Relaxed structures: amorphous Si64H27N9 at 2.093 g/cm³

A learned potential made each cell by melting and quenching, and DFT then relaxed it at 0 K.

A cell of the glass, at a fixed density (H33N11Si78), relaxed in r2SCAN+rVV10:
122
Lattice="12.3565 0 0 0 12.3565 0 0 0 12.3565" pbc="T T T"
Si 8.699 2.956 0.131
Si 3.972 5.054 0.113
Si 3.934 8.656 0.355
Si 9.759 9.857 0.532
Si 12.04 10.292 0.607
Si 3.432 2.92 0.731
H 10.196 2.588 0.91
Si 6.506 11.439 0.851
H 1.488 0.689 0.98
H 6.965 4.929 1.037
Si 9.337 7.596 1.074
Si 0.12 4.819 1.212
Si 1.137 6.926 1.236
Si 10.917 1.219 1.334
Si 3.016 10.617 1.326
Si 3.417 6.717 1.569
Si 7.144 3.61 1.732
Si 7.194 8.06 1.833
Si 8.522 11.208 2.019
Si 0.749 1.421 2.051
Si 1.74 3.487 2.242
Si 4.972 3.017 2.457
Si 4.841 11.483 2.516
Si 1.048 10.318 2.575
Si 10.648 7.365 2.982
Si 9.646 0.531 3.121
Si 10.924 5.003 3.054
Si 0.483 8.08 3.082
Si 8.729 4.145 3.372
H 5.079 10.279 3.363
Si 7.787 9.645 3.48
Si 6.269 7.025 3.708
Si 4.825 1.126 3.813
Si 4.007 6.654 3.794
Si 1.058 12.354 3.861
H 0.949 7.323 4.274
H 3.495 7.924 4.394
H 6.792 10.153 4.443
Si 8.725 2.144 4.54
Si 1.989 3.576 4.618
Si 9.611 8.73 4.569
H 6.282 8.121 4.721
Si 11.266 12.16 4.657
Si 7.639 5.553 4.871
Si 2.706 1.34 5.035
Si 12.007 4.185 5.062
Si 6.513 1.838 5.328
H 4.366 11.087 5.336
Si 3.82 4.935 5.361
H 1.682 8.59 5.407
H 11.317 1.058 5.849
Si 6.002 4.103 5.835
Si 10.617 10.376 5.947
Si 10.59 2.488 5.969
Si 9.226 7.011 6.014
H 2.025 11.002 6.051
H 7.546 11.172 6.088
Si 3.441 10.817 6.455
H 6.556 1.115 6.631
H 6.059 8.932 6.558
Si 11.178 5.807 6.67
Si 2.04 8.378 6.807
N 3.523 9.199 6.978
Si 8.63 10.903 7.063
H 1.306 0.314 7.516
Si 2.849 0.944 7.454
Si 3.572 5.926 7.484
N 2.058 6.772 7.469
Si 5.024 8.669 7.59
H 8.078 3.211 7.679
N 8.928 7.491 7.668
N 0.65 8.74 7.745
N 3.807 11.886 7.797
H 6.389 11.861 7.806
N 10.112 4.963 7.871
Si 11.898 10.022 7.887
H 8.847 12.134 7.874
H 11.376 0.546 7.982
Si 6.896 4.042 8.021
N 4.931 6.992 7.966
Si 0.381 7.033 8.098
Si 10.529 3.307 8.217
Si 8.659 9.031 8.51
Si 0.16 12.146 8.597
Si 9.048 6.089 8.682
Si 5.285 11.43 8.687
N 7.411 5.536 8.787
N 5.406 9.704 8.945
Si 2.323 2.554 9.105
H 9.514 2.635 9.078
Si 3.608 4.42 9.229
Si 6.107 6.644 9.241
H 5.118 1.75 9.262
Si 0.074 3.136 9.596
Si 5.521 3.134 9.616
H 2.863 8.778 9.598
Si 10.576 9.459 9.683
Si 6.689 8.884 9.897
H 5.423 12.164 9.946
N 9.767 6.532 10.199
Si 11.497 7.086 10.237
H 5.346 5.956 10.295
Si 0.299 1.068 10.625
H 2.094 10.871 10.633
Si 2.491 5.702 10.827
Si 2.555 8.08 10.867
Si 9.305 11.039 10.881
H 6.106 3.12 10.992
H 10.052 4.155 11.066
Si 0.238 4.975 11.135
H 4.372 11.156 11.215
Si 2.546 1.509 11.264
H 7.492 6.234 11.488
H 8.697 1.775 11.583
Si 3.001 11.6 11.565
N 9.287 4.348 11.715
Si 8.962 6.068 11.653
Si 0.439 8.323 11.82
Si 11.147 12.163 11.847
H 5.374 5.17 12.005
H 6.354 0.211 12.243
Si 6.195 9.227 12.322

A cell of the glass, at a fixed density (H33N11Si78), relaxed in r2SCAN+rVV10:
122
Lattice="12.3565 0 0 0 12.3565 0 0 0 12.3565" pbc="T T T"
H 11.207 11.11 0.145
Si 4.642 11.947 0.119
Si 0.725 2.9 0.15
Si 2.308 12.145 0.212
H 0.306 9.573 0.309
N 11.644 6.554 0.417
H 10.749 7.028 0.351
Si 1.692 4.995 0.64
Si 9.806 11.22 0.647
Si 4.015 5.032 0.913
Si 4.475 2.734 1.066
Si 7.92 2.194 1.158
Si 7.866 7.695 1.249
Si 1.225 10.377 1.152
N 6.192 8.107 1.331
Si 3.077 8.941 1.326
Si 2.357 1.814 1.351
H 5.61 7.27 1.392
Si 11.248 2.597 1.554
Si 6.376 11.571 1.639
Si 9.715 0.85 1.808
Si 9.329 3.96 1.856
Si 0.273 6.358 1.867
Si 9.335 9.344 1.941
Si 5.32 9.513 1.906
H 10.627 8.579 2.084
Si 6.165 2.32 2.719
Si 8.485 5.957 2.705
H 3.312 11.822 2.751
Si 1.585 8.081 2.928
Si 4.472 5.346 3.183
Si 0.829 10.293 3.439
Si 1.991 1.957 3.623
Si 6.702 4.629 3.567
Si 12.188 2.846 3.658
Si 6.042 0.152 3.8
Si 11.879 5.2 3.77
Si 2.444 11.97 3.98
Si 9.484 1.085 4.146
Si 8.811 3.287 4.09
Si 5.033 9.396 4.158
Si 8.783 9.734 4.169
Si 3.073 3.902 4.455
Si 9.989 6.284 4.61
Si 4.403 7.209 4.581
Si 8.054 11.85 4.856
Si 2.19 7.281 5.015
Si 4.364 11.398 5.104
Si 1.267 5.204 5.244
Si 6.969 8.983 5.348
Si 12.089 10.037 5.449
Si 11.252 1.817 5.542
Si 10.281 8.552 5.47
Si 6.996 4.931 5.916
H 7.251 1.603 6.005
Si 9.31 4.538 6.04
Si 6.077 7.038 6.188
H 8.004 11.824 6.337
Si 4.169 4.01 6.494
Si 1.547 8.96 6.466
Si 11.847 12.13 6.522
N 5.896 3.766 6.561
H 7.128 9.828 6.569
N 4.497 11.107 6.825
H 9.743 8.562 6.864
Si 6.484 2.26 7.081
H 2.445 1.328 7.297
Si 10.471 3.032 7.437
H 0.73 12.267 7.352
N 5.092 1.319 7.477
Si 1.119 5.371 7.534
Si 3.468 9.802 7.462
H 10.701 12.017 7.467
Si 3.588 2.169 7.761
Si 3.433 5.773 7.761
H 9.709 6.402 7.87
Si 4.63 7.767 7.852
Si 5.334 12.079 7.992
Si 0.738 7.581 8.177
N 7.485 2.422 8.452
H 11.665 7.878 8.462
H 12.221 10.267 8.538
N 6.969 11.957 8.645
H 7.455 6.796 8.719
Si 12.231 3.889 8.911
H 9.362 0.591 9.148
Si 8.842 6.409 9.073
H 5.246 7.851 9.212
Si 7.928 0.936 9.266
H 6.217 4.568 9.313
N 4.719 11.454 9.498
Si 7.393 3.716 9.632
Si 3.13 10.795 9.552
N 8.75 4.801 9.73
H 10.381 8.043 9.815
H 6.568 9.529 9.905
Si 11.963 10.754 9.92
H 10.638 11.411 9.937
Si 3.323 2.794 10.012
Si 3.373 5.17 9.962
Si 6.336 10.993 9.988
Si 1.07 2.223 10.245
Si 1.728 6.957 10.209
N 9.585 7.518 10.155
N 11.589 4.831 10.32
Si 1.397 12.206 10.398
H 3.276 9.517 10.632
Si 10.006 4.308 10.809
H 9.025 8.076 10.784
H 11.926 9.528 10.764
H 9.991 2.82 10.906
H 6.97 11.498 11.219
Si 7.242 2.048 11.257
H 6.279 6.351 11.261
Si 4.936 1.701 11.413
Si 0.145 5.879 11.414
Si 4.804 6.253 11.432
Si 3.277 8.038 11.587
H 4.93 10.657 11.738
H 8.946 11.292 11.796
H 9.734 4.885 12.143
H 8.173 7.141 12.257

A cell of the glass, at a fixed density (H33N11Si79), relaxed in r2SCAN+rVV10:
123
Lattice="12.405 0 0 0 12.405 0 0 0 12.405" pbc="T T T"
Si 6.72 1.504 0.195
Si 9.268 10.899 0.253
Si 11.25 12.133 0.332
N 8.639 8.073 0.44
Si 0.599 10.441 0.5
H 10.15 3.901 0.611
H 5.492 10.491 0.631
H 2.899 2.022 0.676
H 3.096 12.339 0.651
H 7.722 2.41 0.81
Si 8.189 6.424 0.805
Si 3.209 3.452 0.905
H 6.092 5.458 1.103
H 5.827 0.926 1.241
H 4.666 3.626 1.159
H 11.28 0.747 1.426
N 6.62 6.244 1.475
H 10.89 8.905 1.616
Si 10.511 4.712 1.811
Si 0.208 5.769 1.822
Si 3.306 7.748 1.805
H 1.38 0.895 1.898
Si 9.402 8.836 1.857
N 9.364 6.011 1.991
N 4.902 8.362 2.32
Si 1.639 9.361 2.318
Si 5.097 10.053 2.525
Si 1.983 4.429 2.631
H 9.193 12.273 2.551
H 3.829 1.906 2.686
H 5.91 2.914 2.736
Si 5.937 7.041 2.82
H 7.693 1.98 2.922
Si 8.883 10.874 2.988
Si 1.618 0.217 3.196
Si 3.127 10.848 3.314
H 11.686 12.358 3.258
Si 3.293 6.152 3.475
Si 4.952 2.193 3.595
Si 9.499 6.96 3.579
H 7.043 7.666 3.572
N 0.104 11.899 3.64
Si 10.234 3.491 3.792
N 5.023 5.916 3.782
Si 11.851 6.857 3.847
Si 6.781 10.8 3.928
Si 8.075 2.759 4.125
Si 0.684 8.755 4.331
N 2.143 1.363 4.355
N 7.295 4.323 4.41
Si 1.616 3.057 4.479
Si 5.861 0.355 4.699
Si 8.854 5.099 4.822
N 4.68 3.321 4.912
Si 5.684 4.754 4.897
H 12.156 5.842 4.919
Si 2.618 7.731 5.045
Si 12.244 10.863 5.02
Si 9.926 10.395 5.058
H 10.319 0.768 5.271
Si 11.877 2.948 5.253
H 11.925 1.467 5.396
Si 8.821 8.412 5.518
Si 4.199 9.445 5.815
Si 7.552 1.38 5.893
Si 6.654 9.43 5.918
Si 2.669 0.828 5.959
Si 3.332 3.12 6.027
Si 9.337 12.389 6.069
Si 4.502 11.852 6.335
N 5.69 5.32 6.548
Si 0.914 11.959 6.895
Si 8.898 5.246 7.132
Si 2.486 6.852 7.132
H 10.935 9.731 7.087
H 3.524 3.918 7.253
Si 12.104 3.49 7.478
Si 9.53 7.418 7.521
Si 4.604 6.155 7.625
Si 6.789 4.544 7.674
Si 3.274 8.942 7.928
Si 6.895 2.205 7.965
Si 12.229 1.24 8.127
Si 0.892 5.504 8.126
Si 10.224 0.034 8.213
Si 5.221 0.563 8.411
Si 6.833 9.726 8.371
Si 11.608 7.054 8.543
Si 10.642 10.202 8.484
Si 10.136 3.975 8.577
Si 1.689 10.495 8.572
H 4.323 5.23 8.757
Si 5.237 8.103 8.807
H 2.676 2.563 8.913
H 6.52 5.111 9.029
Si 8.837 8.895 9.197
Si 0.014 9.1 9.407
Si 3.432 1.456 9.567
Si 8.587 2.613 9.604
Si 6.11 11.361 9.928
Si 10.98 5.416 10.157
Si 2.021 12.133 10.178
Si 9.569 0.67 10.327
Si 0.174 1.088 10.401
H 3.979 4.328 10.419
Si 0.86 5.231 10.476
H 7.943 3.51 10.614
H 3.936 1.959 10.869
H 0.65 2.363 11.021
Si 4.894 8.036 11.077
N 11.112 0.556 11.197
Si 2.939 4.696 11.416
H 10.175 5.752 11.358
Si 7.744 12.158 11.448
Si 9.501 8.864 11.523
Si 11.927 8.801 11.626
Si 4.777 10.292 11.624
H 5.894 2.289 11.651
H 6.032 7.44 11.822
H 8.218 5.569 12.009
Si 0.761 6.924 12.112
Si 3.097 6.959 12.058
Si 2.702 11.23 12.139

A cell of the glass, at a fixed density (H33N11Si78), relaxed in r2SCAN+rVV10:
122
Lattice="12.3565 0 0 0 12.3565 0 0 0 12.3565" pbc="T T T"
H 4.082 1.587 0.114
H 6.155 6.244 0.105
Si 6.409 11.777 0.139
Si 1.278 0.262 0.245
Si 1.035 2.621 0.272
H 10.431 3.815 0.29
H 4.859 3.713 0.382
H 2.731 8.312 0.609
Si 10.412 8.661 0.898
Si 11.154 2.742 1.001
Si 5.44 9.803 0.998
Si 7.22 6.602 1.079
Si 9.984 0.692 1.204
H 8.131 3.425 1.25
H 4.621 6.836 1.533
H 1.34 9.663 1.65
Si 11.983 6.992 1.731
Si 4.382 3.714 1.8
N 0.805 0.175 1.95
H 8.809 1.201 1.979
Si 2.195 3.205 2.226
Si 6.267 0.009 2.425
Si 6.901 8.542 2.38
Si 9.057 9.643 2.571
Si 7.638 3.401 2.65
Si 4.734 5.881 2.672
Si 0.61 8.854 2.665
Si 11.587 12.256 2.739
Si 5.734 2.201 2.948
Si 4.649 10.749 3.007
Si 7.029 5.587 3.113
Si 1.668 1.156 3.163
Si 11.139 3.497 3.217
Si 10.883 5.848 3.499
Si 8.184 11.603 3.547
Si 1.343 4.95 3.585
Si 11.186 10.053 3.553
Si 3.031 6.505 4.108
Si 2.964 11.922 4.09
Si 9.151 2.869 4.27
Si 12.127 1.748 4.448
Si 5.568 9.044 4.373
Si 8.685 6.396 4.543
Si 1.83 8.432 4.568
Si 9.164 0.7 5.105
Si 7.395 10.18 5.221
Si 5.553 2.168 5.257
N 0.993 4.751 5.316
Si 11.931 5.75 5.57
Si 1.856 10.546 5.581
Si 11.889 10.234 5.74
Si 4.028 0.523 5.851
Si 8.535 4.456 5.869
Si 8.558 8.289 5.98
Si 3.932 6.153 6.163
Si 7.265 1.005 6.429
Si 0.132 7.945 6.372
Si 4.637 3.984 6.486
Si 4.968 8.178 6.618
Si 10.422 11.799 6.687
Si 11.981 2.508 6.838
Si 1.449 4.018 6.832
N 4.58 11.525 6.837
Si 10.568 4.449 7.002
Si 6.308 11.303 6.996
N 3.041 3.386 7.063
H 2.821 6.137 7.171
Si 3.041 1.706 7.544
Si 6.784 4.321 7.522
Si 10.347 8.047 7.501
Si 3.25 10.618 7.498
H 1.036 7.965 7.559
Si 7.017 8.148 7.73
N 3.858 9.023 7.755
H 1.142 5.043 7.872
Si 11.534 0.734 8.307
Si 7.24 2.236 8.376
Si 8.936 11.161 8.366
H 4.164 1.565 8.509
Si 9.926 6.015 8.619
Si 1.495 0.446 8.773
Si 7.547 6.129 8.763
Si 6.88 10.222 8.944
N 2.426 11.28 8.935
H 5.983 1.8 9.053
Si 10.603 9.733 9.129
H 12.011 10.214 9.102
H 2.341 7.37 9.204
Si 3.582 8.189 9.245
H 4.725 7.259 9.436
N 8.473 2.079 9.597
H 3.13 4.909 9.603
Si 9.457 0.63 9.694
H 0.484 3.99 9.844
H 1.525 1.084 10.126
H 8.045 8.326 10.149
H 7.092 6.099 10.188
H 4.449 0.642 10.264
N 2.949 4.387 10.452
N 3.476 9.292 10.592
Si 2.392 10.639 10.579
Si 10.472 5.892 10.857
H 1.021 10.176 10.878
H 7.576 4.175 10.991
Si 1.337 4.274 11.037
H 10.077 4.467 11.002
Si 7.849 2.725 11.09
H 3.733 4.44 11.089
N 8.304 8.55 11.118
H 0.775 7.456 11.322
Si 9.751 9.736 11.306
H 6.566 2.079 11.491
H 7.455 8.954 11.532
Si 4.286 0.332 11.703
H 4.408 7.174 11.704
Si 8.868 11.906 11.779
Si 0.201 6.2 11.9
N 2.724 11.818 11.868
H 0.124 12.019 11.874
H 8.858 2.437 12.11
Si 3.922 8.52 12.101
Si 9.026 7.175 12.167

A cell of the glass, at a fixed density (H33N11Si78), relaxed in r2SCAN+rVV10:
122
Lattice="12.3565 0 0 0 12.3565 0 0 0 12.3565" pbc="T T T"
Si 11.483 7.511 0.376
Si 2.656 10.214 0.362
Si 0.998 11.853 0.363
H 4.609 8.014 0.586
Si 2.02 4.744 0.714
Si 4.658 11.484 0.686
N 7.095 2.932 0.946
N 11.465 2.138 0.958
Si 7.563 7.112 1.125
H 1.635 6.088 1.198
Si 10.083 1.187 1.264
Si 5.385 3.173 1.28
Si 3.919 1.297 1.404
H 9.284 4.158 1.393
H 7.881 5.755 1.639
Si 6.71 10.618 1.633
H 10.378 12.14 1.657
H 11.844 2.472 1.848
H 11.458 4.559 1.834
H 0.701 12.252 1.768
H 2.09 3.863 1.921
H 2.834 7.506 1.933
Si 8.328 3.307 2.144
Si 2.118 8.798 2.126
N 9.227 1.889 2.568
Si 12.303 8.019 2.65
H 9.905 6.048 2.893
Si 7.441 8.708 2.892
H 6.007 0.962 3.127
Si 10.958 5.02 3.144
H 4.606 10.345 3.256
H 0.243 2.757 3.373
H 0.778 10.894 3.377
H 2.181 12.142 3.368
Si 6.902 12.149 3.418
Si 2.892 1.072 3.546
Si 5.228 3.903 3.504
H 4.742 5.31 3.517
N 11.239 9.157 3.523
Si 3.414 9.67 3.837
H 10.354 3.888 3.893
Si 8.844 0.916 3.952
Si 9.56 9.054 4.12
Si 7.433 3.888 4.209
Si 0.26 6.146 4.226
H 4.303 3.071 4.305
Si 12.056 10.499 4.3
H 3.392 6.646 4.431
Si 1.164 2.422 4.502
H 3.929 0.828 4.586
H 6.31 11.452 4.598
H 2.785 10.633 4.748
Si 6.35 7.795 4.834
Si 10.599 12.215 4.891
Si 4.039 7.811 5.062
H 3.162 4.799 5.198
Si 7.639 5.872 5.266
Si 1.709 4.58 5.37
Si 8.413 2.402 5.745
Si 9.358 7.38 5.67
N 0.417 10.211 5.896
H 2.342 12.087 5.932
Si 12.091 1.23 6.017
Si 11.562 6.91 6.149
Si 9.507 10.561 6.126
H 5.659 1.365 6.594
Si 7.578 8.539 6.661
N 7.867 10.259 6.735
Si 1.125 11.651 6.681
Si 10.515 2.919 6.797
Si 0.617 8.748 6.852
H 3.447 9.96 6.976
Si 3.033 8.523 7.051
Si 6.856 1.701 7.413
H 1.754 1.63 7.499
Si 7.129 5.359 7.462
H 5.484 10.807 7.526
Si 11.308 5.055 7.603
Si 1.256 4.713 7.727
H 4.376 0.432 7.813
Si 6.888 10.968 7.986
N 7.379 0.247 8.254
Si 10.346 10.62 8.327
Si 1.392 2.572 8.607
Si 7.335 7.3 8.629
H 11.876 6.968 8.677
Si 6.425 3.654 8.816
Si 9.897 2.219 8.925
Si 1.878 11.269 8.93
Si 8.971 0.099 9.029
Si 11.922 8.448 8.97
N 10.255 8.979 9.025
Si 3.796 0.281 9.168
Si 3.57 7.863 9.214
Si 2.4 5.874 9.503
Si 12.092 11.792 9.564
Si 10.319 5.474 9.775
Si 9.333 7.684 9.81
Si 11.953 1.797 9.883
Si 4.24 4.233 10.05
Si 3.099 2.207 10.129
Si 8.533 3.776 10.079
Si 5.695 7.868 10.131
Si 6.74 9.996 10.192
Si 2.438 9.498 10.488
H 4.157 10.279 10.479
N 1.186 6.395 10.683
Si 5.069 11.488 10.732
Si 0.646 8.11 10.968
H 6.724 1.568 11.089
Si 9.346 12.06 11.342
Si 12.156 5.581 11.403
Si 11.475 11.047 11.633
Si 7.8 2.304 11.836
Si 0.214 2.543 12.063
N 0.614 4.228 12.124
Si 9.231 8.112 12.14
Si 8.129 10.224 12.094
Si 2.226 1.442 12.151
N 9.034 1.163 12.255
Si 4.353 4.834 12.308
Si 5.485 6.972 12.321

A cell of the glass, at a fixed density (H33N11Si78), relaxed in r2SCAN+rVV10:
122
Lattice="12.3565 0 0 0 12.3565 0 0 0 12.3565" pbc="T T T"
Si 0.918 5.79 0.108
H 9.418 6.412 0.085
Si 4.838 3.006 0.37
Si 4.829 7.497 0.423
Si 5.817 0.168 0.456
N 5.496 9.125 0.451
Si 10.403 3.464 0.744
Si 9.671 8.403 0.661
Si 0.465 3.547 0.788
H 7.701 4.994 0.84
H 3.555 3.586 0.851
N 7.311 0.872 1.092
H 7.796 10.655 1.306
Si 1.969 0.073 1.582
N 6.01 3.216 1.606
Si 10.781 10.38 1.559
Si 8.389 11.978 1.623
Si 0.785 10.403 1.68
N 5.124 11.642 1.791
N 4.92 6.737 1.942
Si 4.936 9.923 1.885
H 3.474 9.621 2.026
H 10.819 1.177 2.056
H 5.847 4.063 2.149
Si 7.265 2.241 2.208
H 12.118 6.552 2.364
Si 1.036 2.016 2.503
H 4.101 6.642 2.525
H 5.772 6.659 2.485
Si 9.213 3.509 2.831
Si 3.926 0.042 2.858
Si 9.263 7.591 2.866
H 5.559 9.368 3.096
H 6.885 5.606 3.208
N 8.836 12.155 3.252
Si 11.509 1.051 3.398
N 4.134 1.663 3.468
Si 11.525 7.35 3.483
Si 8.308 5.596 3.647
H 7.398 10.077 3.57
Si 10.369 11.345 3.649
Si 0.651 9.173 3.687
N 6.885 1.551 3.772
Si 2.714 2.596 3.967
H 3.802 5.924 4.309
Si 8.147 9.05 4.32
Si 8.261 0.864 4.537
Si 5.462 2.084 4.504
H 12.275 10.192 4.503
N 5.387 3.801 4.622
Si 10.083 2.322 4.668
H 0.542 4.756 4.666
H 1.979 11.174 4.708
Si 3.822 4.518 4.798
Si 3.469 11.328 4.882
Si 11.858 5.725 5.133
H 7.121 8.271 5.072
H 6.131 4.159 5.226
H 10.591 4.968 5.274
H 1.921 6.762 5.339
Si 1.952 8.248 5.401
Si 9.64 10.261 5.625
H 5.331 1.407 5.821
Si 3.912 9.344 5.918
Si 8.07 5.805 6.087
Si 2.162 2.127 6.232
H 0.685 2.064 6.467
H 12.239 6.218 6.475
Si 8.359 11.984 6.526
Si 7.998 3.531 6.769
Si 3.179 0.152 6.876
Si 10.231 2.817 6.935
Si 3.246 4.061 7.024
H 3.14 9.921 7.09
Si 0.732 9.037 7.288
Si 10.718 8.992 7.281
Si 6.396 6.879 7.466
Si 9.578 6.923 7.521
Si 5.551 9.067 7.518
H 5.182 6.017 7.647
Si 9.794 0.744 8.003
Si 7.089 10.747 8.03
Si 1.51 11.264 8.094
Si 1.537 4.963 8.331
Si 11.871 3.735 8.398
H 8.197 9.847 8.497
Si 4.572 0.761 8.728
Si 4.647 3.144 8.779
Si 1.14 7.267 8.781
Si 7.104 3.364 8.932
Si 11.912 12.328 8.944
Si 10.425 5.393 9.095
Si 7.893 7.093 9.264
H 4.099 6.5 9.443
Si 10.35 9.243 9.621
Si 4.472 9.494 9.625
Si 8.32 1.473 9.763
Si 6.543 12.243 9.807
Si 3.159 7.576 9.876
Si 3.156 11.573 9.882
Si 12.037 2.026 10.023
Si 11.493 7.236 10.043
Si 2.842 4.026 10.096
Si 8.331 4.971 10.058
Si 11.799 10.722 10.695
Si 8.347 8.816 10.883
H 3.315 5.009 11.113
H 0.765 5.271 11.056
Si 1.573 2.467 11.31
Si 6.138 9.8 11.327
Si 10.075 1.785 11.424
N 6.181 11.544 11.426
H 5.293 3.741 11.522
H 8.954 11.254 11.479
H 5.633 6.77 11.752
Si 2.988 0.641 11.883
Si 2.586 7.475 12.095
Si 0.951 9.259 12.066
Si 10.166 11.884 12.112
N 4.609 1.32 12.342
Si 8.874 5.034 12.28
Si 11.739 7.547 12.304
